Relaxed structures: Pb4SO7

In Pb4SO7, every Pb atom was replaced by C, Si, Ge or Sn. Each began in the structure of Pb4SO7, and the atoms and the lattice relaxed within its symmetry.

Pb4SO7 (R3), unstable to distortion according to a learned potential, relaxed in PBEsol (GPAW):
{"group": "R3", "cell": {"a": 7.877, "c": 9.239}, "sites": [["O", "3a", 0, 0, 0.7126], ["O", "9b", 0.0308, 0.774, 0.1048], ["O", "9b", 0.1188, 0.364, 0.5553], ["Pb", "3a", 0, 0, 0.9805], ["Pb", "9b", 0.1638, 0.8041, 0.3148], ["S", "3a", 0, 0, 0.3823]]}

C4SO7 (R3), unstable to distortion according to a learned potential, relaxed in PBEsol (GPAW):
{"group": "R3", "cell": {"a": 5.565, "c": 15.621}, "sites": [["C", "3a", 0, 0, 0.0206], ["C", "9b", 0.0278, 0.3914, 0.0975], ["O", "3a", 0, 0, 0.4188], ["O", "9b", 0.0387, 0.3549, 0.8339], ["O", "9b", 0.0684, 0.5305, 0.6883], ["S", "3a", 0, 0, 0.7013]]}

Sn4SO7 (R3), held on the lattice of Pb4SO7, relaxed in PBEsol (GPAW):
{"group": "R3", "cell": {"a": 7.877, "c": 9.239}, "sites": [["O", "3a", 0, 0, 0.6775], ["O", "9b", 0.0428, 0.7718, 0.1091], ["O", "9b", 0.1202, 0.3847, 0.5541], ["S", "3a", 0, 0, 0.3593], ["Sn", "3a", 0, 0, 0.0004], ["Sn", "9b", 0.171, 0.8115, 0.3244]]}
